Relaxed crystal structures

PtPb4 (Ccce), relaxed in r2SCAN:
{"group": "Ccce", "origin": 2, "cell": {"a": 6.744, "b": 12.249, "c": 6.729}, "sites": [["Pt", "4a", 0, 0.25, 0.25], ["Pb", "16i", 0.17, 0.1275, 0.5766]]}
